Relaxed structures from a DFT study of an adlayer of atomic F on Al-terminated RuAl(100)

They can include metastable forms and reference structures, such as a clean host or a free molecule. Learned potentials proposed many of the starting structures, and made any amorphous part.

A slab (Al48F16Ru36), relaxed in rev-vdW-DF2 with the first 48 atoms held:
100
Lattice="10.7907 0 0 -4.1503 9.9606 0 0 0 25" pbc="T T F"
Al 0 0 6
Al 4.15 0.83 6
Al 8.3 1.66 6
Al 1.66 2.49 6
Al 5.81 3.32 6
Al -0.83 4.15 6
Al 3.32 4.98 6
Al 7.471 5.81 6
Al 0.83 6.64 6
Al 4.98 7.471 6
Al -1.66 8.3 6
Al 2.49 9.131 6
Ru 2.075 0.415 7.496
Ru 6.225 1.245 7.496
Ru -0.415 2.075 7.496
Ru 3.735 2.905 7.496
Ru 7.886 3.735 7.496
Ru 1.245 4.565 7.496
Ru 5.395 5.395 7.496
Ru -1.245 6.225 7.496
Ru 2.905 7.056 7.496
Ru 7.055 7.886 7.496
Ru 0.415 8.716 7.496
Ru 4.565 9.546 7.496
Al 0 0 8.993
Al 4.15 0.83 8.993
Al 8.3 1.66 8.993
Al 1.66 2.49 8.993
Al 5.81 3.32 8.993
Al -0.83 4.15 8.993
Al 3.32 4.98 8.993
Al 7.471 5.81 8.993
Al 0.83 6.64 8.993
Al 4.98 7.471 8.993
Al -1.66 8.3 8.993
Al 2.49 9.131 8.993
Ru 2.075 0.415 10.489
Ru 6.225 1.245 10.489
Ru -0.415 2.075 10.489
Ru 3.735 2.905 10.489
Ru 7.886 3.735 10.489
Ru 1.245 4.565 10.489
Ru 5.395 5.395 10.489
Ru -1.245 6.225 10.489
Ru 2.905 7.056 10.489
Ru 7.055 7.886 10.489
Ru 0.415 8.716 10.489
Ru 4.565 9.546 10.489
Al 1.641 2.462 11.907
Al -0.793 4.207 11.924
Al 5.03 7.461 11.909
Al 2.439 9.115 11.928
Al 10.709 0.032 12.042
Al 4.122 0.853 11.994
Al 8.297 1.592 11.985
Al 5.812 3.314 12.026
Al 3.329 5.022 11.955
Al 7.481 5.796 12.004
Al 0.909 6.606 12.039
Al -1.686 8.324 11.991
Ru -1.214 6.229 13.446
Ru 1.996 0.468 13.469
Ru 6.209 1.191 13.48
Ru -0.431 2.264 13.473
Ru 3.619 2.984 13.468
Ru 8.013 3.641 13.453
Ru 1.338 4.393 13.543
Ru 5.402 5.432 13.479
Ru 3.096 7.128 13.53
Ru 7.021 7.925 13.492
Ru 0.397 8.708 13.456
Ru 4.405 9.371 13.514
Al 5.882 3.279 14.935
Al 0.927 6.665 14.94
Al -1.675 8.302 14.874
Al 4.069 0.91 14.971
Al 7.599 5.72 14.966
Al 10.554 0.09 15.149
Al 7.923 1.381 15.3
Al -0.674 4.445 15.333
Al 3.621 5.009 15.341
Al 5.37 7.336 15.413
Al 2.03 9.169 15.365
Al 1.688 2.643 15.671
F 1.037 0.927 16.149
F 9.445 1.301 16.165
F 3.209 1.877 16.314
F 7.003 2.578 16.299
F 4.934 4.033 16.282
F 8.594 4.746 16.256
F 0.135 5.787 16.309
F 1.731 7.664 16.303
F 4.897 0.098 16.364
F 6.661 6.383 16.361
F 4.09 6.49 16.397
F 5.831 8.791 16.395
F 3.258 9.904 16.418
F 0.158 3.276 16.47
F 2.435 4.239 16.459
F -1.715 8.298 16.552

A slab (Al48F16Ru36), relaxed in rev-vdW-DF2 with the first 48 atoms held:
100
Lattice="10.7907 0 0 -4.1503 9.9606 0 0 0 25" pbc="T T F"
Al 0 0 6
Al 4.15 0.83 6
Al 8.3 1.66 6
Al 1.66 2.49 6
Al 5.81 3.32 6
Al -0.83 4.15 6
Al 3.32 4.98 6
Al 7.471 5.81 6
Al 0.83 6.64 6
Al 4.98 7.471 6
Al -1.66 8.3 6
Al 2.49 9.131 6
Ru 2.075 0.415 7.496
Ru 6.225 1.245 7.496
Ru -0.415 2.075 7.496
Ru 3.735 2.905 7.496
Ru 7.886 3.735 7.496
Ru 1.245 4.565 7.496
Ru 5.395 5.395 7.496
Ru -1.245 6.225 7.496
Ru 2.905 7.056 7.496
Ru 7.055 7.886 7.496
Ru 0.415 8.716 7.496
Ru 4.565 9.546 7.496
Al 0 0 8.993
Al 4.15 0.83 8.993
Al 8.3 1.66 8.993
Al 1.66 2.49 8.993
Al 5.81 3.32 8.993
Al -0.83 4.15 8.993
Al 3.32 4.98 8.993
Al 7.471 5.81 8.993
Al 0.83 6.64 8.993
Al 4.98 7.471 8.993
Al -1.66 8.3 8.993
Al 2.49 9.131 8.993
Ru 2.075 0.415 10.489
Ru 6.225 1.245 10.489
Ru -0.415 2.075 10.489
Ru 3.735 2.905 10.489
Ru 7.886 3.735 10.489
Ru 1.245 4.565 10.489
Ru 5.395 5.395 10.489
Ru -1.245 6.225 10.489
Ru 2.905 7.056 10.489
Ru 7.055 7.886 10.489
Ru 0.415 8.716 10.489
Ru 4.565 9.546 10.489
Al 2.528 9.136 11.897
Al 4.131 0.91 11.957
Al 8.292 1.585 11.997
Al 1.649 2.531 11.986
Al 5.792 3.256 11.993
Al -0.867 4.137 11.951
Al 3.256 5.013 11.994
Al 7.483 5.761 11.99
Al 0.824 6.72 11.992
Al 5.017 7.432 11.959
Al -1.616 8.321 12.022
Al -4.122 9.938 12
Ru -0.437 2.059 13.448
Ru 7.873 3.626 13.443
Ru 5.377 5.344 13.407
Ru 2.115 0.473 13.474
Ru 6.211 1.112 13.506
Ru 3.682 3.006 13.539
Ru 1.081 4.666 13.453
Ru -1.242 6.206 13.491
Ru 2.928 7.159 13.468
Ru 7.119 7.808 13.467
Ru 0.533 8.908 13.474
Ru 4.605 9.423 13.482
Al 1.501 2.618 15
Al 5.777 3.212 14.981
Al 3.135 5.103 14.958
Al -4.018 9.876 14.974
Al 8.512 1.384 15.214
Al 7.408 5.561 15.164
Al 0.931 6.921 15.207
Al 5.055 7.161 15.217
Al -1.468 8.569 15.199
Al -1.046 3.921 15.258
Al 3.831 1.268 15.396
Al 2.901 8.965 15.388
F 6.489 4.278 16.23
F -1.92 5.206 16.239
F 1.729 5.62 16.193
F 4.253 5.706 16.223
F 6.572 6.794 16.231
F -0.611 7.272 16.179
F -2.898 9.025 16.243
F 7.273 0.546 16.315
F 9.915 0.559 16.297
F 8.715 2.756 16.337
F 0.373 3.45 16.275
F -0.439 9.739 16.335
F 2.454 2.014 16.428
F 5.112 2.122 16.35
F 1.698 8.175 16.416
F 4.283 8.233 16.433

A slab (Al48F16Ru36), relaxed in rev-vdW-DF2 with the first 48 atoms held:
100
Lattice="10.7907 0 0 -4.1503 9.9606 0 0 0 25" pbc="T T F"
Al 0 0 6
Al 4.15 0.83 6
Al 8.3 1.66 6
Al 1.66 2.49 6
Al 5.81 3.32 6
Al -0.83 4.15 6
Al 3.32 4.98 6
Al 7.471 5.81 6
Al 0.83 6.64 6
Al 4.98 7.471 6
Al -1.66 8.3 6
Al 2.49 9.131 6
Ru 2.075 0.415 7.496
Ru 6.225 1.245 7.496
Ru -0.415 2.075 7.496
Ru 3.735 2.905 7.496
Ru 7.886 3.735 7.496
Ru 1.245 4.565 7.496
Ru 5.395 5.395 7.496
Ru -1.245 6.225 7.496
Ru 2.905 7.056 7.496
Ru 7.055 7.886 7.496
Ru 0.415 8.716 7.496
Ru 4.565 9.546 7.496
Al 0 0 8.993
Al 4.15 0.83 8.993
Al 8.3 1.66 8.993
Al 1.66 2.49 8.993
Al 5.81 3.32 8.993
Al -0.83 4.15 8.993
Al 3.32 4.98 8.993
Al 7.471 5.81 8.993
Al 0.83 6.64 8.993
Al 4.98 7.471 8.993
Al -1.66 8.3 8.993
Al 2.49 9.131 8.993
Ru 2.075 0.415 10.489
Ru 6.225 1.245 10.489
Ru -0.415 2.075 10.489
Ru 3.735 2.905 10.489
Ru 7.886 3.735 10.489
Ru 1.245 4.565 10.489
Ru 5.395 5.395 10.489
Ru -1.245 6.225 10.489
Ru 2.905 7.056 10.489
Ru 7.055 7.886 10.489
Ru 0.415 8.716 10.489
Ru 4.565 9.546 10.489
Al 2.489 9.134 11.893
Al 10.779 0 11.989
Al 4.189 0.842 11.972
Al 8.345 1.643 11.995
Al 1.686 2.545 11.969
Al 5.869 3.273 11.995
Al -0.814 4.161 11.953
Al 3.259 5.02 11.985
Al 7.469 5.781 11.963
Al 0.752 6.649 11.998
Al 4.925 7.451 11.963
Al -1.639 8.274 12.037
Ru 2.124 0.48 13.425
Ru -0.328 2.103 13.446
Ru 3.773 2.931 13.424
Ru 5.35 5.37 13.393
Ru 6.981 7.861 13.403
Ru 6.311 1.135 13.493
Ru 7.971 3.695 13.466
Ru 1.198 4.627 13.507
Ru 2.769 7.167 13.496
Ru 0.505 8.777 13.508
Ru 4.491 9.463 13.483
Ru -1.351 6.119 13.585
Al 5.886 3.358 14.928
Al 3.292 5.014 14.947
Al -1.745 8.349 14.931
Al -4.083 9.93 14.91
Al 7.297 5.787 15.005
Al 4.279 1.032 15.226
Al 8.541 1.571 15.201
Al 1.911 2.598 15.213
Al 4.905 7.298 15.198
Al -0.63 4.006 15.311
Al 0.457 6.683 15.346
Al 2.482 9.115 15.645
F -2.924 9.165 16.129
F 9.85 0.644 16.233
F 6.716 4.469 16.179
F 4.091 5.986 16.246
F 6.442 6.973 16.195
F 7.338 0.787 16.319
F 2.807 1.356 16.274
F 5.157 2.394 16.251
F 0.514 2.84 16.299
F 8.865 3.077 16.253
F 2.732 3.921 16.27
F 1.754 7.479 16.344
F -0.796 7.727 16.33
F 4.058 8.45 16.361
F 0.925 9.814 16.385
F -0.045 5.305 16.483

A slab (Al48F18Ru36), relaxed in rev-vdW-DF2 with the first 48 atoms held:
102
Lattice="10.7907 0 0 -4.1503 9.9606 0 0 0 25" pbc="T T F"
Al 0 0 6
Al 4.15 0.83 6
Al 8.3 1.66 6
Al 1.66 2.49 6
Al 5.81 3.32 6
Al -0.83 4.15 6
Al 3.32 4.98 6
Al 7.471 5.81 6
Al 0.83 6.64 6
Al 4.98 7.471 6
Al -1.66 8.3 6
Al 2.49 9.131 6
Ru 2.075 0.415 7.496
Ru 6.225 1.245 7.496
Ru -0.415 2.075 7.496
Ru 3.735 2.905 7.496
Ru 7.886 3.735 7.496
Ru 1.245 4.565 7.496
Ru 5.395 5.395 7.496
Ru -1.245 6.225 7.496
Ru 2.905 7.056 7.496
Ru 7.055 7.886 7.496
Ru 0.415 8.716 7.496
Ru 4.565 9.546 7.496
Al 0 0 8.993
Al 4.15 0.83 8.993
Al 8.3 1.66 8.993
Al 1.66 2.49 8.993
Al 5.81 3.32 8.993
Al -0.83 4.15 8.993
Al 3.32 4.98 8.993
Al 7.471 5.81 8.993
Al 0.83 6.64 8.993
Al 4.98 7.471 8.993
Al -1.66 8.3 8.993
Al 2.49 9.131 8.993
Ru 2.075 0.415 10.489
Ru 6.225 1.245 10.489
Ru -0.415 2.075 10.489
Ru 3.735 2.905 10.489
Ru 7.886 3.735 10.489
Ru 1.245 4.565 10.489
Ru 5.395 5.395 10.489
Ru -1.245 6.225 10.489
Ru 2.905 7.056 10.489
Ru 7.055 7.886 10.489
Ru 0.415 8.716 10.489
Ru 4.565 9.546 10.489
Al 0.043 0.076 11.989
Al 4.206 0.811 11.96
Al 8.334 1.692 11.994
Al 1.705 2.49 11.985
Al 5.849 3.276 11.959
Al -0.879 4.166 11.956
Al 3.338 4.939 11.985
Al 7.441 5.84 11.969
Al 0.797 6.679 11.956
Al 4.927 7.401 11.989
Al -1.699 8.316 11.969
Al 2.474 9.088 11.994
Ru -0.372 2.173 13.436
Ru 3.825 2.845 13.444
Ru 1.184 4.606 13.42
Ru -1.238 6.22 13.397
Ru 2.832 6.978 13.436
Ru 6.862 8.014 13.429
Ru 2.2 0.394 13.52
Ru 6.341 1.168 13.472
Ru 7.836 3.807 13.526
Ru 5.463 5.288 13.52
Ru 0.33 8.733 13.526
Ru 4.583 9.534 13.451
Al 1.739 2.567 14.937
Al 3.28 4.878 14.937
F -2.62 7.142 15.002
Al 0.209 0.298 15.221
Al 8.583 1.793 15.191
Al -1.024 4.353 15.227
Al 0.568 6.741 15.227
Al 4.785 7.163 15.221
Al 2.476 8.819 15.191
Al 4.439 0.742 15.265
Al 6.003 3.087 15.265
Al 7.099 5.601 15.555
Al -1.609 8.724 15.555
F 9.495 0.527 16.2
F 4.692 2.267 16.245
F 2.506 3.725 16.151
F 0.296 5.198 16.194
F 3.995 8.464 16.2
F 1.048 1.625 16.292
F 7.231 2.086 16.311
F -1.204 2.973 16.319
F 3.883 5.878 16.292
F 1.773 7.438 16.319
F 1.686 9.954 16.311
F 6.168 6.908 16.408
F -3.175 9.081 16.408
F 3.328 0.093 16.544
F 6.174 4.363 16.544
F 8.575 5.236 16.453
F -0.705 7.502 16.452

A slab (Al48F18Ru36), relaxed in rev-vdW-DF2 with the first 48 atoms held:
102
Lattice="10.7907 0 0 -4.1503 9.9606 0 0 0 25" pbc="T T F"
Al 0 0 6
Al 4.15 0.83 6
Al 8.3 1.66 6
Al 1.66 2.49 6
Al 5.81 3.32 6
Al -0.83 4.15 6
Al 3.32 4.98 6
Al 7.471 5.81 6
Al 0.83 6.64 6
Al 4.98 7.471 6
Al -1.66 8.3 6
Al 2.49 9.131 6
Ru 2.075 0.415 7.496
Ru 6.225 1.245 7.496
Ru -0.415 2.075 7.496
Ru 3.735 2.905 7.496
Ru 7.886 3.735 7.496
Ru 1.245 4.565 7.496
Ru 5.395 5.395 7.496
Ru -1.245 6.225 7.496
Ru 2.905 7.056 7.496
Ru 7.055 7.886 7.496
Ru 0.415 8.716 7.496
Ru 4.565 9.546 7.496
Al 0 0 8.993
Al 4.15 0.83 8.993
Al 8.3 1.66 8.993
Al 1.66 2.49 8.993
Al 5.81 3.32 8.993
Al -0.83 4.15 8.993
Al 3.32 4.98 8.993
Al 7.471 5.81 8.993
Al 0.83 6.64 8.993
Al 4.98 7.471 8.993
Al -1.66 8.3 8.993
Al 2.49 9.131 8.993
Ru 2.075 0.415 10.489
Ru 6.225 1.245 10.489
Ru -0.415 2.075 10.489
Ru 3.735 2.905 10.489
Ru 7.886 3.735 10.489
Ru 1.245 4.565 10.489
Ru 5.395 5.395 10.489
Ru -1.245 6.225 10.489
Ru 2.905 7.056 10.489
Ru 7.055 7.886 10.489
Ru 0.415 8.716 10.489
Ru 4.565 9.546 10.489
Al 0.044 0.075 11.915
Al -0.875 4.076 11.915
Al 0.882 6.71 11.915
Al 4.928 7.401 11.915
Al 4.154 0.836 12
Al 8.334 1.634 11.992
Al 1.626 2.516 11.992
Al 5.807 3.314 12
Al 3.283 5.001 11.992
Al 2.526 9.11 11.991
Al 7.477 5.82 12.052
Al -1.666 8.291 12.052
Ru 6.291 1.202 13.441
Ru 3.67 2.948 13.44
Ru 2.069 0.44 13.502
Ru -0.415 2.075 13.527
Ru 7.892 3.711 13.503
Ru 1.1 4.662 13.451
Ru 5.37 5.392 13.502
Ru -0.958 6.034 13.486
Ru 2.905 7.056 13.527
Ru 6.769 8.076 13.485
Ru 0.44 8.719 13.502
Ru 4.71 9.449 13.451
F -2.49 7.056 14.887
Al 4.193 0.894 14.955
Al 5.767 3.256 14.955
Al 8.491 1.406 15.216
Al 1.47 2.744 15.216
Al 3.012 5.059 15.217
Al 2.797 9.053 15.217
Al 0.359 0.233 15.387
Al -1.188 3.918 15.386
Al 7.265 5.502 15.43
Al 4.904 7.05 15.387
Al 0.906 7.061 15.386
Al -1.454 8.609 15.43
F 4.98 2.075 16.131
F 7.169 0.616 16.214
F 2.789 3.536 16.216
F 9.701 0.433 16.357
F 1.274 1.447 16.444
F 8.684 2.704 16.443
F 0.261 3.718 16.357
F 6.38 4.175 16.391
F -2.036 5.181 16.422
F 4.136 5.737 16.444
F 1.649 5.801 16.357
F 6.397 6.756 16.42
F -0.587 7.355 16.42
F 4.161 8.31 16.357
F 1.675 8.373 16.444
F -2.945 8.929 16.421
F -0.57 9.936 16.39

A slab (Al48F18Ru36), relaxed in rev-vdW-DF2 with the first 48 atoms held:
102
Lattice="10.7907 0 0 -4.1503 9.9606 0 0 0 25" pbc="T T F"
Al 0 0 6
Al 4.15 0.83 6
Al 8.3 1.66 6
Al 1.66 2.49 6
Al 5.81 3.32 6
Al -0.83 4.15 6
Al 3.32 4.98 6
Al 7.471 5.81 6
Al 0.83 6.64 6
Al 4.98 7.471 6
Al -1.66 8.3 6
Al 2.49 9.131 6
Ru 2.075 0.415 7.496
Ru 6.225 1.245 7.496
Ru -0.415 2.075 7.496
Ru 3.735 2.905 7.496
Ru 7.886 3.735 7.496
Ru 1.245 4.565 7.496
Ru 5.395 5.395 7.496
Ru -1.245 6.225 7.496
Ru 2.905 7.056 7.496
Ru 7.055 7.886 7.496
Ru 0.415 8.716 7.496
Ru 4.565 9.546 7.496
Al 0 0 8.993
Al 4.15 0.83 8.993
Al 8.3 1.66 8.993
Al 1.66 2.49 8.993
Al 5.81 3.32 8.993
Al -0.83 4.15 8.993
Al 3.32 4.98 8.993
Al 7.471 5.81 8.993
Al 0.83 6.64 8.993
Al 4.98 7.471 8.993
Al -1.66 8.3 8.993
Al 2.49 9.131 8.993
Ru 2.075 0.415 10.489
Ru 6.225 1.245 10.489
Ru -0.415 2.075 10.489
Ru 3.735 2.905 10.489
Ru 7.886 3.735 10.489
Ru 1.245 4.565 10.489
Ru 5.395 5.395 10.489
Ru -1.245 6.225 10.489
Ru 2.905 7.056 10.489
Ru 7.055 7.886 10.489
Ru 0.415 8.716 10.489
Ru 4.565 9.546 10.489
Al 4.177 0.839 11.94
Al 1.672 2.482 11.923
Al -0.845 4.118 11.929
Al 7.423 5.816 11.929
Al 4.943 7.48 11.928
Al 8.334 1.669 12.005
Al 5.798 3.359 12.018
Al 3.299 4.968 11.995
Al 0.766 6.629 12.011
Al -1.676 8.29 12.047
Al 2.546 9.152 11.955
Al -4.066 9.947 12.002
Ru 6.246 1.232 13.405
Ru -0.364 2.011 13.42
Ru 1.208 4.544 13.367
Ru 5.346 5.491 13.437
Ru 2.844 7.119 13.407
Ru 2.207 0.516 13.528
Ru 3.667 2.871 13.523
Ru 7.937 3.81 13.503
Ru -1.375 6.102 13.511
Ru 6.93 7.815 13.524
Ru 0.5 8.748 13.454
Ru 4.687 9.488 13.491
Al 8.374 1.764 14.935
Al 5.803 3.315 14.88
Al -1.614 8.257 14.916
Al 3.128 4.967 15.05
F 0.463 3.29 15.109
Al 0.514 6.497 15.145
Al 2.706 9.358 15.195
Al 4.412 0.887 15.26
Al 7.249 5.785 15.326
Al -3.822 9.924 15.255
Al 2.015 2.252 15.604
Al -1.212 4.318 15.575
Al 5.078 7.703 15.599
F 4.388 5.943 15.919
F 2.077 6.312 15.956
F 7.635 0.775 16.23
F 5.358 2.182 16.223
F 6.304 4.422 16.2
F -0.411 7.649 16.211
F 1.215 9.589 16.23
F -2.574 8.924 16.276
F 9.108 2.791 16.373
F 2.598 3.782 16.413
F 3.524 8.238 16.385
F 5.722 9.292 16.386
F 0.699 1.341 16.457
F 0.056 5.181 16.456
F 6.45 6.939 16.522
F 3.171 1.19 16.561
F 8.476 5.387 16.584

A slab (Al48F18Ru36), relaxed in rev-vdW-DF2 with the first 48 atoms held:
102
Lattice="10.7907 0 0 -4.1503 9.9606 0 0 0 25" pbc="T T F"
Al 0 0 6
Al 4.15 0.83 6
Al 8.3 1.66 6
Al 1.66 2.49 6
Al 5.81 3.32 6
Al -0.83 4.15 6
Al 3.32 4.98 6
Al 7.471 5.81 6
Al 0.83 6.64 6
Al 4.98 7.471 6
Al -1.66 8.3 6
Al 2.49 9.131 6
Ru 2.075 0.415 7.496
Ru 6.225 1.245 7.496
Ru -0.415 2.075 7.496
Ru 3.735 2.905 7.496
Ru 7.886 3.735 7.496
Ru 1.245 4.565 7.496
Ru 5.395 5.395 7.496
Ru -1.245 6.225 7.496
Ru 2.905 7.056 7.496
Ru 7.055 7.886 7.496
Ru 0.415 8.716 7.496
Ru 4.565 9.546 7.496
Al 0 0 8.993
Al 4.15 0.83 8.993
Al 8.3 1.66 8.993
Al 1.66 2.49 8.993
Al 5.81 3.32 8.993
Al -0.83 4.15 8.993
Al 3.32 4.98 8.993
Al 7.471 5.81 8.993
Al 0.83 6.64 8.993
Al 4.98 7.471 8.993
Al -1.66 8.3 8.993
Al 2.49 9.131 8.993
Ru 2.075 0.415 10.489
Ru 6.225 1.245 10.489
Ru -0.415 2.075 10.489
Ru 3.735 2.905 10.489
Ru 7.886 3.735 10.489
Ru 1.245 4.565 10.489
Ru 5.395 5.395 10.489
Ru -1.245 6.225 10.489
Ru 2.905 7.056 10.489
Ru 7.055 7.886 10.489
Ru 0.415 8.716 10.489
Ru 4.565 9.546 10.489
Al -0.885 4.178 11.84
Al 2.442 9.171 11.841
Al 1.703 2.48 11.886
Al 5.008 7.434 11.885
Al 4.183 0.831 11.995
Al 8.327 1.642 11.99
Al 5.838 3.301 12.038
Al 3.247 5.028 12.043
Al 7.482 5.78 11.995
Al 0.81 6.654 12.034
Al -4.144 9.956 12.007
Al -1.614 8.271 12.078
Ru 2.122 0.485 13.449
Ru -0.329 2.197 13.432
Ru 7.01 7.816 13.449
Ru 4.484 9.419 13.429
Ru 6.288 1.146 13.479
Ru 3.678 2.931 13.46
Ru 7.998 3.714 13.476
Ru 0.92 4.309 13.509
Ru 5.35 5.435 13.458
Ru 3.017 7.444 13.5
Ru -1.222 6.084 13.584
Ru 0.557 8.751 13.588
Al 5.869 3.28 14.865
Al -1.758 8.367 14.937
Al -4.103 9.927 14.872
F 1.978 5.883 14.974
Al 8.514 1.516 15.136
Al 3.493 4.867 15.127
Al 4.187 0.989 15.231
Al 7.342 5.713 15.227
Al 1.835 2.576 15.34
Al 4.978 7.273 15.333
Al 0.461 6.89 15.578
Al -0.862 4.232 15.767
Al 2.39 9.14 15.764
F -2.975 9.179 16.124
F 9.834 0.634 16.201
F 5.068 2.344 16.195
F 6.435 4.378 16.194
F 7.3 0.762 16.302
F 2.707 1.326 16.341
F 8.747 2.928 16.295
F 6.463 6.949 16.34
F 0.399 2.959 16.39
F 2.71 3.862 16.381
F 4.123 5.977 16.379
F -0.897 7.79 16.437
F 4.058 8.456 16.365
F -2.156 5.381 16.467
F 0.837 9.89 16.478
F 0.233 5.432 16.643
F 1.715 7.665 16.644

A slab (Al48F22Ru36), relaxed in rev-vdW-DF2 with the first 48 atoms held:
106
Lattice="10.7907 0 0 -4.1503 9.9606 0 0 0 25" pbc="T T F"
Al 0 0 6
Al 4.15 0.83 6
Al 8.3 1.66 6
Al 1.66 2.49 6
Al 5.81 3.32 6
Al -0.83 4.15 6
Al 3.32 4.98 6
Al 7.471 5.81 6
Al 0.83 6.64 6
Al 4.98 7.471 6
Al -1.66 8.3 6
Al 2.49 9.131 6
Ru 2.075 0.415 7.496
Ru 6.225 1.245 7.496
Ru -0.415 2.075 7.496
Ru 3.735 2.905 7.496
Ru 7.886 3.735 7.496
Ru 1.245 4.565 7.496
Ru 5.395 5.395 7.496
Ru -1.245 6.225 7.496
Ru 2.905 7.056 7.496
Ru 7.055 7.886 7.496
Ru 0.415 8.716 7.496
Ru 4.565 9.546 7.496
Al 0 0 8.993
Al 4.15 0.83 8.993
Al 8.3 1.66 8.993
Al 1.66 2.49 8.993
Al 5.81 3.32 8.993
Al -0.83 4.15 8.993
Al 3.32 4.98 8.993
Al 7.471 5.81 8.993
Al 0.83 6.64 8.993
Al 4.98 7.471 8.993
Al -1.66 8.3 8.993
Al 2.49 9.131 8.993
Ru 2.075 0.415 10.489
Ru 6.225 1.245 10.489
Ru -0.415 2.075 10.489
Ru 3.735 2.905 10.489
Ru 7.886 3.735 10.489
Ru 1.245 4.565 10.489
Ru 5.395 5.395 10.489
Ru -1.245 6.225 10.489
Ru 2.905 7.056 10.489
Ru 7.055 7.886 10.489
Ru 0.415 8.716 10.489
Ru 4.565 9.546 10.489
Al 0.022 0.121 11.978
Al 4.171 0.747 11.976
Al 8.302 1.733 12.017
Al 1.606 2.479 12.008
Al 5.895 3.333 11.976
Al -0.878 4.122 12.03
Al 3.31 5.035 12.008
Al 7.498 5.695 11.981
Al 0.837 6.695 12.03
Al 4.876 7.404 11.978
Al -1.544 8.319 11.981
Al 2.423 9.101 12.017
Ru 7.059 7.883 13.099
Ru 3.789 2.869 13.181
Ru 4.563 9.547 13.225
Ru -1.228 6.214 13.415
Ru 2.047 0.286 13.5
Ru 6.163 1.287 13.51
Ru 1.222 4.581 13.467
Ru 5.504 5.471 13.5
Ru -0.423 2.089 13.613
Ru 2.889 7.057 13.613
Ru 7.818 3.712 13.69
Ru 0.41 8.787 13.69
F 3.088 1.714 15.048
F 4.586 3.961 15.048
F -2.616 7.139 15.001
F 5.827 8.704 15.007
F 7.635 0.306 15.069
Al 1.512 2.683 15.176
Al 3.085 5.043 15.176
Al -1.022 4.344 15.272
Al 0.577 6.743 15.272
Al 0.208 0.274 15.508
Al 4.808 7.173 15.508
Al 4.583 0.615 15.638
Al 8.75 1.84 15.607
Al 6.175 3.004 15.638
Al 7.206 5.577 15.575
Al -1.546 8.634 15.575
Al 2.497 8.646 15.607
F 0.326 5.178 16.205
F 2.404 3.793 16.319
F 1.103 1.58 16.515
F -2.127 5.283 16.511
F 3.946 5.845 16.515
F 6.263 6.813 16.523
F -0.714 7.402 16.511
F -3.05 9.03 16.523
F 9.6 0.587 16.61
F 4.927 2.111 16.597
F -1.073 3.086 16.574
F 1.719 7.274 16.574
F 3.981 8.344 16.61
F 7.39 2.12 16.712
F 6.331 4.4 16.715
F 1.715 9.794 16.711
F -0.797 9.895 16.715

A slab (Al48F22Ru36), relaxed in rev-vdW-DF2 with the first 48 atoms held:
106
Lattice="10.7907 0 0 -4.1503 9.9606 0 0 0 25" pbc="T T F"
Al 0 0 6
Al 4.15 0.83 6
Al 8.3 1.66 6
Al 1.66 2.49 6
Al 5.81 3.32 6
Al -0.83 4.15 6
Al 3.32 4.98 6
Al 7.471 5.81 6
Al 0.83 6.64 6
Al 4.98 7.471 6
Al -1.66 8.3 6
Al 2.49 9.131 6
Ru 2.075 0.415 7.496
Ru 6.225 1.245 7.496
Ru -0.415 2.075 7.496
Ru 3.735 2.905 7.496
Ru 7.886 3.735 7.496
Ru 1.245 4.565 7.496
Ru 5.395 5.395 7.496
Ru -1.245 6.225 7.496
Ru 2.905 7.056 7.496
Ru 7.055 7.886 7.496
Ru 0.415 8.716 7.496
Ru 4.565 9.546 7.496
Al 0 0 8.993
Al 4.15 0.83 8.993
Al 8.3 1.66 8.993
Al 1.66 2.49 8.993
Al 5.81 3.32 8.993
Al -0.83 4.15 8.993
Al 3.32 4.98 8.993
Al 7.471 5.81 8.993
Al 0.83 6.64 8.993
Al 4.98 7.471 8.993
Al -1.66 8.3 8.993
Al 2.49 9.131 8.993
Ru 2.075 0.415 10.489
Ru 6.225 1.245 10.489
Ru -0.415 2.075 10.489
Ru 3.735 2.905 10.489
Ru 7.886 3.735 10.489
Ru 1.245 4.565 10.489
Ru 5.395 5.395 10.489
Ru -1.245 6.225 10.489
Ru 2.905 7.056 10.489
Ru 7.055 7.886 10.489
Ru 0.415 8.716 10.489
Ru 4.565 9.546 10.489
Al 4.171 0.953 11.977
Al 8.321 1.576 11.976
Al 1.661 2.561 12.017
Al 5.757 3.309 12.008
Al -0.746 4.164 11.976
Al 3.272 4.952 12.031
Al 7.461 5.864 12.009
Al 0.859 6.526 11.981
Al 4.989 7.525 12.031
Al -1.765 8.234 11.977
Al 2.607 9.149 11.982
Al 6.575 9.933 12.018
Ru 0.416 8.715 13.096
Ru 2.077 0.414 13.228
Ru 7.94 3.698 13.181
Ru 2.924 7.043 13.416
Ru 6.196 1.117 13.499
Ru -0.479 2.119 13.51
Ru 5.372 5.41 13.468
Ru -1.135 6.303 13.5
Ru 3.727 2.918 13.614
Ru 7.042 7.887 13.613
Ru 1.178 4.541 13.69
Ru 4.562 9.615 13.69
F 7.236 2.542 15.048
F 8.735 4.791 15.048
F 1.534 7.97 15.003
F -0.813 9.534 15.011
F 0.993 1.136 15.067
Al 5.663 3.513 15.177
Al 7.236 5.871 15.176
Al 3.129 5.174 15.274
Al 4.727 7.571 15.274
Al 4.357 1.104 15.511
Al -1.834 8.003 15.512
Al 8.732 1.445 15.636
Al 2.107 2.671 15.608
Al -0.467 3.834 15.637
Al 0.565 6.408 15.575
Al 2.604 9.463 15.573
Al 6.644 9.477 15.606
F 4.475 6.007 16.21
F 6.554 4.622 16.32
F 5.252 2.41 16.517
F 2.023 6.112 16.511
F -2.694 6.674 16.516
F -0.379 7.643 16.525
F 3.437 8.232 16.511
F 1.101 9.86 16.523
F 2.957 1.417 16.611
F 9.076 2.94 16.595
F 3.076 3.915 16.575
F 5.871 8.102 16.573
F -2.663 9.175 16.61
F 10.013 0.663 16.712
F 7.503 0.763 16.714
F 0.748 2.951 16.712
F -0.31 5.231 16.714
